Relaxed structures from a DFT study of the reaction WF6 → WF5* + F* (dissociative adsorption) on Ru(0001), with a quarter layer of O in hcp hollows (2×2)

They can include metastable forms and reference structures, such as a clean host or a free molecule. Learned potentials proposed many of the starting structures, and made any amorphous part.

A slab (F6O4Ru64W), relaxed in r2SCAN+rVV10 with the first 32 atoms held:
75
Lattice="10.788 0 0 -5.394 9.3427 0 0 0 25" pbc="T T F"
Ru 0 1.557 6
Ru 2.697 1.557 6
Ru 5.394 1.557 6
Ru 8.091 1.557 6
Ru -1.348 3.893 6
Ru 1.349 3.893 6
Ru 4.046 3.893 6
Ru 6.743 3.893 6
Ru -2.697 6.229 6
Ru 0 6.229 6
Ru 2.697 6.229 6
Ru 5.394 6.229 6
Ru -4.045 8.564 6
Ru -1.348 8.564 6
Ru 1.349 8.564 6
Ru 4.046 8.564 6
Ru 1.349 0.779 8.126
Ru 4.045 0.779 8.126
Ru 6.743 0.779 8.126
Ru 9.44 0.779 8.126
Ru 0 3.114 8.126
Ru 2.697 3.114 8.126
Ru 5.394 3.114 8.126
Ru 8.091 3.114 8.126
Ru -1.348 5.45 8.126
Ru 1.349 5.45 8.126
Ru 4.046 5.45 8.126
Ru 6.743 5.45 8.126
Ru -2.697 7.786 8.126
Ru 0 7.786 8.126
Ru 2.697 7.786 8.126
Ru 5.394 7.786 8.126
Ru 0.006 1.564 10.222
Ru 5.386 1.56 10.217
Ru 2.69 6.227 10.218
Ru 2.696 1.533 10.278
Ru 8.086 1.542 10.291
Ru -1.332 3.89 10.254
Ru 1.326 3.909 10.277
Ru 4.068 3.909 10.284
Ru 6.723 3.9 10.261
Ru -2.702 6.232 10.256
Ru 0.006 6.212 10.26
Ru 5.387 6.212 10.263
Ru -4.042 8.584 10.261
Ru -1.363 8.58 10.262
Ru 1.362 8.574 10.287
Ru 4.028 8.573 10.29
Ru 2.7 3.119 12.282
Ru 8.082 3.149 12.281
Ru -1.338 5.426 12.315
Ru 6.693 5.428 12.296
Ru -2.709 7.818 12.314
Ru -0.028 7.779 12.29
Ru 5.418 7.766 12.283
Ru 6.829 0.741 12.373
Ru 9.36 0.737 12.373
Ru 1.419 0.754 12.354
Ru 3.963 0.759 12.351
Ru 0.011 3.193 12.351
Ru 5.393 3.214 12.368
Ru 1.288 5.394 12.352
Ru 4.124 5.406 12.368
Ru 2.706 7.882 12.374
O -0.005 1.56 13.49
O 5.393 1.56 13.475
O 2.695 6.235 13.478
O -1.387 5.52 14.306
F -0.146 7.783 14.318
F -2.57 7.794 14.356
W -1.363 6.618 15.718
F -3.156 6.494 16.223
F 0.436 6.462 16.177
F -1.335 8.294 16.511
F -1.362 5.274 16.989

A slab (F6O4Ru64W), relaxed in r2SCAN+rVV10 with the first 32 atoms held:
75
Lattice="10.788 0 0 -5.394 9.3427 0 0 0 25" pbc="T T F"
Ru 0 1.557 6
Ru 2.697 1.557 6
Ru 5.394 1.557 6
Ru 8.091 1.557 6
Ru -1.348 3.893 6
Ru 1.349 3.893 6
Ru 4.046 3.893 6
Ru 6.743 3.893 6
Ru -2.697 6.229 6
Ru 0 6.229 6
Ru 2.697 6.229 6
Ru 5.394 6.229 6
Ru -4.045 8.564 6
Ru -1.348 8.564 6
Ru 1.349 8.564 6
Ru 4.046 8.564 6
Ru 1.349 0.779 8.126
Ru 4.045 0.779 8.126
Ru 6.743 0.779 8.126
Ru 9.44 0.779 8.126
Ru 0 3.114 8.126
Ru 2.697 3.114 8.126
Ru 5.394 3.114 8.126
Ru 8.091 3.114 8.126
Ru -1.348 5.45 8.126
Ru 1.349 5.45 8.126
Ru 4.046 5.45 8.126
Ru 6.743 5.45 8.126
Ru -2.697 7.786 8.126
Ru 0 7.786 8.126
Ru 2.697 7.786 8.126
Ru 5.394 7.786 8.126
Ru -0.005 1.56 10.219
Ru 5.389 1.56 10.217
Ru -2.702 6.232 10.219
Ru 2.692 6.231 10.217
Ru 2.693 1.53 10.278
Ru 8.087 1.529 10.28
Ru -1.326 3.91 10.279
Ru 1.321 3.909 10.278
Ru 4.068 3.91 10.28
Ru 6.716 3.909 10.28
Ru -0.003 6.2 10.279
Ru 5.391 6.201 10.278
Ru -4.025 8.58 10.281
Ru -1.375 8.58 10.278
Ru 1.37 8.582 10.279
Ru 4.019 8.58 10.278
Ru 2.693 3.117 12.276
Ru 8.089 3.116 12.277
Ru -0.003 7.786 12.275
Ru 5.388 7.787 12.297
Ru 1.431 0.743 12.365
Ru 3.965 0.736 12.369
Ru 6.816 0.736 12.371
Ru 9.35 0.743 12.366
Ru -0.003 3.209 12.372
Ru 5.39 3.206 12.371
Ru -1.273 5.407 12.373
Ru 1.266 5.406 12.372
Ru 4.117 5.396 12.363
Ru 6.664 5.397 12.366
Ru -2.69 7.881 12.364
Ru 2.682 7.881 12.363
O -0.003 1.553 13.493
O 5.389 1.56 13.501
O -2.708 6.237 13.494
O 2.701 6.236 13.493
F 5.321 7.742 14.52
F -3.461 9.018 15.536
F 10.278 0.324 16.223
F 6.848 6.556 16.267
W 5.893 8.129 16.303
F 4.427 7.211 16.939
F -4.31 8.524 17.995

A slab (F6O4Ru64W), relaxed in r2SCAN+rVV10 with the first 32 atoms held:
75
Lattice="10.788 0 0 -5.394 9.3427 0 0 0 25" pbc="T T F"
Ru 0 1.557 6
Ru 2.697 1.557 6
Ru 5.394 1.557 6
Ru 8.091 1.557 6
Ru -1.348 3.893 6
Ru 1.348 3.893 6
Ru 4.045 3.893 6
Ru 6.743 3.893 6
Ru -2.697 6.228 6
Ru 0 6.228 6
Ru 2.697 6.228 6
Ru 5.394 6.228 6
Ru -4.045 8.564 6
Ru -1.348 8.564 6
Ru 1.348 8.564 6
Ru 4.045 8.564 6
Ru 1.348 0.779 8.126
Ru 4.045 0.779 8.126
Ru 6.743 0.779 8.126
Ru 9.44 0.779 8.126
Ru 0 3.114 8.126
Ru 2.697 3.114 8.126
Ru 5.394 3.114 8.126
Ru 8.091 3.114 8.126
Ru -1.348 5.45 8.126
Ru 1.348 5.45 8.126
Ru 4.045 5.45 8.126
Ru 6.743 5.45 8.126
Ru -2.697 7.786 8.126
Ru 0 7.786 8.126
Ru 2.697 7.786 8.126
Ru 5.394 7.786 8.126
Ru -0.005 1.56 10.218
Ru 5.389 1.56 10.217
Ru -2.701 6.232 10.22
Ru 2.692 6.231 10.217
Ru 2.694 1.529 10.278
Ru 8.087 1.53 10.28
Ru -1.325 3.91 10.278
Ru 1.321 3.908 10.278
Ru 4.068 3.91 10.279
Ru 6.716 3.909 10.279
Ru -0.003 6.2 10.279
Ru 5.391 6.202 10.28
Ru -4.024 8.579 10.281
Ru -1.376 8.58 10.279
Ru 1.37 8.582 10.28
Ru 4.019 8.58 10.277
Ru 2.693 3.117 12.275
Ru 8.089 3.116 12.276
Ru -0.002 7.787 12.276
Ru 5.389 7.788 12.296
Ru 1.431 0.744 12.362
Ru 3.965 0.738 12.37
Ru 6.818 0.735 12.372
Ru 9.351 0.742 12.365
Ru -0.002 3.207 12.373
Ru 5.39 3.206 12.371
Ru -1.27 5.404 12.37
Ru 1.267 5.405 12.373
Ru 4.118 5.397 12.364
Ru 6.663 5.395 12.367
Ru -2.689 7.882 12.369
Ru 2.683 7.88 12.363
O -0.002 1.548 13.494
O 5.391 1.559 13.501
O -2.701 6.228 13.489
O 2.702 6.236 13.495
F 5.327 7.805 14.518
F -3.137 8.317 15.548
F 6.49 5.998 15.966
W 6.049 7.758 16.288
F 0.148 0.175 16.479
F 4.399 7.226 16.912
F -4.009 7.705 17.969

A slab (F6O4Ru64W), relaxed in r2SCAN+rVV10 with the first 32 atoms held:
75
Lattice="10.788 0 0 -5.394 9.3427 0 0 0 25" pbc="T T F"
Ru 0 1.557 6
Ru 2.697 1.557 6
Ru 5.394 1.557 6
Ru 8.091 1.557 6
Ru -1.348 3.893 6
Ru 1.349 3.893 6
Ru 4.046 3.893 6
Ru 6.743 3.893 6
Ru -2.697 6.229 6
Ru 0 6.229 6
Ru 2.697 6.229 6
Ru 5.394 6.229 6
Ru -4.045 8.564 6
Ru -1.348 8.564 6
Ru 1.349 8.564 6
Ru 4.046 8.564 6
Ru 1.349 0.779 8.126
Ru 4.045 0.779 8.126
Ru 6.743 0.779 8.126
Ru 9.44 0.779 8.126
Ru 0 3.114 8.126
Ru 2.697 3.114 8.126
Ru 5.394 3.114 8.126
Ru 8.091 3.114 8.126
Ru -1.348 5.45 8.126
Ru 1.349 5.45 8.126
Ru 4.046 5.45 8.126
Ru 6.743 5.45 8.126
Ru -2.697 7.786 8.126
Ru 0 7.786 8.126
Ru 2.697 7.786 8.126
Ru 5.394 7.786 8.126
Ru 0.001 1.559 10.209
Ru 5.382 1.568 10.218
Ru 2.7 6.228 10.215
Ru 2.694 1.534 10.277
Ru 8.091 1.546 10.288
Ru -1.333 3.901 10.266
Ru 1.328 3.906 10.284
Ru 4.067 3.911 10.279
Ru 6.721 3.893 10.267
Ru -2.703 6.23 10.258
Ru 0 6.221 10.257
Ru 5.385 6.211 10.268
Ru -4.038 8.583 10.264
Ru -1.356 8.579 10.259
Ru 1.353 8.569 10.286
Ru 4.029 8.575 10.29
Ru 1.418 0.767 12.345
Ru 2.694 3.118 12.284
Ru 8.094 3.154 12.283
Ru -1.318 5.404 12.29
Ru 6.718 5.41 12.324
Ru -2.703 7.818 12.329
Ru -0.026 7.768 12.308
Ru 5.402 7.78 12.297
Ru 6.822 0.748 12.365
Ru 9.351 0.745 12.367
Ru 3.956 0.758 12.35
Ru -0.002 3.206 12.365
Ru 5.379 3.201 12.357
Ru 1.269 5.393 12.356
Ru 4.107 5.394 12.352
Ru 2.696 7.888 12.365
O -0.009 1.555 13.49
O 5.387 1.559 13.477
O 2.695 6.237 13.466
F 0.045 7.761 14.229
O -2.829 7.715 14.348
F 5.434 7.768 14.489
F 6.775 5.492 14.56
W -3.878 7.128 15.637
F 5.478 6.329 16.54
F -3.983 8.66 16.634
F -2.622 6.339 16.704

A slab (F6O4Ru64W), relaxed in r2SCAN+rVV10 with the first 32 atoms held:
75
Lattice="10.788 0 0 -5.394 9.3427 0 0 0 25" pbc="T T F"
Ru 0 1.557 6
Ru 2.697 1.557 6
Ru 5.394 1.557 6
Ru 8.091 1.557 6
Ru -1.348 3.893 6
Ru 1.349 3.893 6
Ru 4.046 3.893 6
Ru 6.743 3.893 6
Ru -2.697 6.229 6
Ru 0 6.229 6
Ru 2.697 6.229 6
Ru 5.394 6.229 6
Ru -4.045 8.564 6
Ru -1.348 8.564 6
Ru 1.349 8.564 6
Ru 4.046 8.564 6
Ru 1.349 0.779 8.126
Ru 4.045 0.779 8.126
Ru 6.743 0.779 8.126
Ru 9.44 0.779 8.126
Ru 0 3.114 8.126
Ru 2.697 3.114 8.126
Ru 5.394 3.114 8.126
Ru 8.091 3.114 8.126
Ru -1.348 5.45 8.126
Ru 1.349 5.45 8.126
Ru 4.046 5.45 8.126
Ru 6.743 5.45 8.126
Ru -2.697 7.786 8.126
Ru 0 7.786 8.126
Ru 2.697 7.786 8.126
Ru 5.394 7.786 8.126
Ru 0 1.552 10.227
Ru 5.382 1.559 10.23
Ru 2.697 6.227 10.212
Ru 2.695 1.529 10.253
Ru 8.087 1.542 10.278
Ru -1.338 3.904 10.256
Ru 1.331 3.911 10.288
Ru 4.059 3.914 10.286
Ru 6.723 3.897 10.265
Ru -2.701 6.232 10.259
Ru 0 6.211 10.256
Ru 5.384 6.21 10.268
Ru -4.042 8.581 10.269
Ru -1.351 8.581 10.263
Ru 1.362 8.569 10.281
Ru 4.026 8.57 10.281
Ru 2.693 3.097 12.294
Ru 8.094 3.153 12.276
Ru -1.302 5.431 12.293
Ru 6.719 5.42 12.325
Ru -2.683 7.8 12.332
Ru -0.027 7.761 12.277
Ru 5.398 7.78 12.294
Ru 6.828 0.733 12.362
Ru 9.333 0.737 12.359
Ru 1.401 0.767 12.357
Ru 3.993 0.756 12.369
Ru -0.018 3.222 12.356
Ru 5.396 3.214 12.35
Ru 1.267 5.408 12.366
Ru 4.104 5.397 12.354
Ru 2.683 7.876 12.366
O -0.064 1.566 13.465
O 5.448 1.577 13.476
O 2.697 6.235 13.49
F 2.685 1.664 13.962
O -2.819 7.753 14.359
F 5.433 7.791 14.492
F 6.787 5.527 14.573
W -3.883 7.165 15.641
F 5.481 6.359 16.551
F -3.996 8.692 16.644
F -2.617 6.391 16.714

A slab (F6O4Ru64W), relaxed in r2SCAN+rVV10 with the first 32 atoms held:
75
Lattice="10.788 0 0 -5.394 9.3427 0 0 0 25" pbc="T T F"
Ru 0 1.557 6
Ru 2.697 1.557 6
Ru 5.394 1.557 6
Ru 8.091 1.557 6
Ru -1.348 3.893 6
Ru 1.348 3.893 6
Ru 4.045 3.893 6
Ru 6.743 3.893 6
Ru -2.697 6.228 6
Ru 0 6.228 6
Ru 2.697 6.228 6
Ru 5.394 6.228 6
Ru -4.045 8.564 6
Ru -1.348 8.564 6
Ru 1.348 8.564 6
Ru 4.045 8.564 6
Ru 1.348 0.779 8.126
Ru 4.045 0.779 8.126
Ru 6.743 0.779 8.126
Ru 9.44 0.779 8.126
Ru 0 3.114 8.126
Ru 2.697 3.114 8.126
Ru 5.394 3.114 8.126
Ru 8.091 3.114 8.126
Ru -1.348 5.45 8.126
Ru 1.348 5.45 8.126
Ru 4.045 5.45 8.126
Ru 6.743 5.45 8.126
Ru -2.697 7.786 8.126
Ru 0 7.786 8.126
Ru 2.697 7.786 8.126
Ru 5.394 7.786 8.126
Ru 5.393 1.553 10.215
Ru -2.692 6.235 10.219
Ru 2.688 6.231 10.221
Ru 4.027 8.572 10.239
Ru 2.708 1.546 10.267
Ru 8.086 1.549 10.265
Ru -0.008 1.562 10.263
Ru -1.345 3.912 10.259
Ru 1.334 3.907 10.265
Ru 4.058 3.905 10.288
Ru 6.728 3.905 10.292
Ru -0.002 6.197 10.271
Ru 5.401 6.216 10.298
Ru -4.026 8.559 10.263
Ru -1.372 8.58 10.273
Ru 1.365 8.582 10.274
Ru 3.993 0.724 12.349
Ru 9.405 0.727 12.318
Ru 1.399 0.755 12.3
Ru -0.017 3.144 12.349
Ru 2.689 3.115 12.295
Ru 8.117 3.091 12.281
Ru 1.257 5.419 12.346
Ru -0.003 7.784 12.275
Ru 2.668 7.863 12.344
Ru 5.368 7.851 12.292
Ru 6.808 0.733 12.356
Ru 5.405 3.212 12.371
Ru -1.274 5.423 12.354
Ru 4.134 5.408 12.368
Ru 6.67 5.406 12.379
Ru -2.677 7.863 12.352
O 5.393 1.567 13.487
O -2.693 6.227 13.497
O 2.69 6.211 13.472
F 4.588 8.844 14.01
O 0.13 2.985 14.372
F 1.463 0.832 14.52
F 2.661 3.149 14.49
W 1.226 2.419 15.635
F 2.697 1.683 16.533
F 0.014 1.558 16.7
F 1.268 3.941 16.654
